Relaxed crystal structures

SnMo2O5 (Pmmm), relaxed in r2SCAN+rVV10:
{"group": "Pmmm", "cell": {"a": 3.134, "b": 3.827, "c": 8.128}, "sites": [["Sn", "1a", 0, 0, 0], ["Mo", "2r", 0, 0.5, 0.3418], ["O", "1h", 0.5, 0.5, 0.5], ["O", "2q", 0, 0, 0.3283], ["O", "2t", 0.5, 0.5, 0.1798]]}

SnMo2O5 (P21/c), relaxed in r2SCAN+rVV10:
{"group": "P2_1/c", "cell": {"a": 15.083, "b": 4.887, "c": 5.638, "beta": 93.2}, "sites": [["Sn", "4e", 0.4051, 1.0005, 0.749], ["Mo", "4e", 0.0851, 0.0093, 0.1665], ["Mo", "4e", 0.2301, 0.9918, 0.3913], ["O", "4e", 0.035, 0.3032, 0.3589], ["O", "4e", 0.1222, 0.7815, 0.4478], ["O", "4e", 0.1944, 0.2214, 0.1065], ["O", "4e", 0.2812, 0.7079, 0.1879], ["O", "4e", 0.3549, 0.3327, 0.9236]]}

SnMo2O5 (P-1), relaxed in r2SCAN+rVV10:
{"group": "P-1", "cell": {"a": 4.976, "b": 7.556, "c": 7.517, "alpha": 71.52, "beta": 109.1, "gamma": 72.16}, "sites": [["Sn", "2i", 0.2852, 0.8018, 0.3812], ["Mo", "2i", 0.2388, 0.6042, -0.0063], ["Mo", "2i", 0.573, 0.7875, -0.0021], ["O", "2i", 0.4907, 0.9103, 0.1751], ["O", "2i", 0.0561, 0.7192, 0.1571], ["O", "2i", 0.6978, 0.4978, 0.2199], ["O", "2i", 0.2459, 0.3204, 0.1626], ["O", "2i", 0.8696, 0.1071, 0.2091]]}

SnMo2O5 (C2/c), relaxed in r2SCAN+rVV10:
{"group": "C2/c", "cell": {"a": 9.315, "b": 5.566, "c": 7.557, "beta": 106.49}, "sites": [["Sn", "4a", 0, 0, 0], ["Mo", "8f", 0.1159, 0.5049, 0.711], ["O", "8f", 0.0914, 0.669, 0.9602], ["O", "8f", 0.1915, 0.1668, 0.1513], ["O", "4e", 0, 0.8256, 0.25]]}

SnMo2O5 (P21/c), relaxed in r2SCAN+rVV10:
{"group": "P2_1/c", "cell": {"a": 30.115, "b": 4.873, "c": 5.644, "beta": 93.51}, "sites": [["Sn", "4e", 0.3617, 0.0001, 0.3112], ["Sn", "4e", 0.5446, 0.9953, 0.1883], ["Mo", "4e", 0.0428, 0.0079, 0.1676], ["Mo", "4e", 0.1157, 0.9918, 0.3906], ["Mo", "4e", 0.2012, 0.0091, 0.7258], ["Mo", "4e", 0.2739, 0.9918, 0.9521], ["O", "4e", 0.0175, 0.3033, 0.3589], ["O", "4e", 0.0612, 0.7828, 0.4521], ["O", "4e", 0.0972, 0.2172, 0.1067], ["O", "4e", 0.141, 0.697, 0.1992], ["O", "4e", 0.176, 0.303, 0.9181], ["O", "4e", 0.2199, 0.7808, 0.0072], ["O", "4e", 0.2559, 0.2219, 0.6674], ["O", "4e", 0.2995, 0.7084, 0.7489], ["O", "4e", 0.3364, 0.3314, 0.4865], ["O", "4e", 0.5198, 0.3202, 0.3722]]}

SnMo2O5 (C2/c), relaxed in r2SCAN+rVV10:
{"group": "C2/c", "cell": {"a": 31.203, "b": 4.902, "c": 5.624, "beta": 98.45}, "sites": [["Sn", "8f", 0.4476, 0.2531, 0.4713], ["Mo", "8f", 0.2915, 0.2594, 0.8798], ["Mo", "8f", 0.3622, 0.2417, 0.7335], ["O", "8f", 0.2672, 0.5543, 0.6614], ["O", "8f", 0.3095, 0.0322, 0.6179], ["O", "8f", 0.3449, 0.4703, 1.0001], ["O", "8f", 0.3873, 0.9563, 0.9639], ["O", "8f", 0.4229, 0.5864, 0.2719]]}

MoO2 (P21/c), relaxed in r2SCAN+rVV10:
{"group": "P2_1/c", "cell": {"a": 5.691, "b": 4.903, "c": 9.673, "beta": 89.47}, "sites": [["Mo", "4e", 0.0963, 0.0116, 0.1158], ["Mo", "4e", 0.6594, 0.0277, 0.1367], ["O", "4e", 0.1237, 0.2146, 0.7722], ["O", "4e", 0.6212, 0.1943, 0.7753], ["O", "4e", 0.1269, 0.7167, 0.9721], ["O", "4e", 0.622, 0.7951, 0.9705]]}

SnMo2O5 (Cc), relaxed in r2SCAN+rVV10:
{"group": "Cc", "cell": {"a": 15.484, "b": 5.013, "c": 5.572, "beta": 93.18}, "sites": [["Sn", "4a", 0.2477, 0.2706, 0.595], ["Mo", "4a", 0.0796, 0.2369, 0.9066], ["Mo", "4a", 0.942, 0.2831, 0.0963], ["O", "4a", 0.052, 0.4584, 0.1959], ["O", "4a", 0.9708, 0.0481, 0.8176], ["O", "4a", 0.1311, 0.9452, 0.1144], ["O", "4a", 0.9044, 0.5629, 0.8998], ["O", "4a", 0.2027, 0.6061, 0.4212]]}
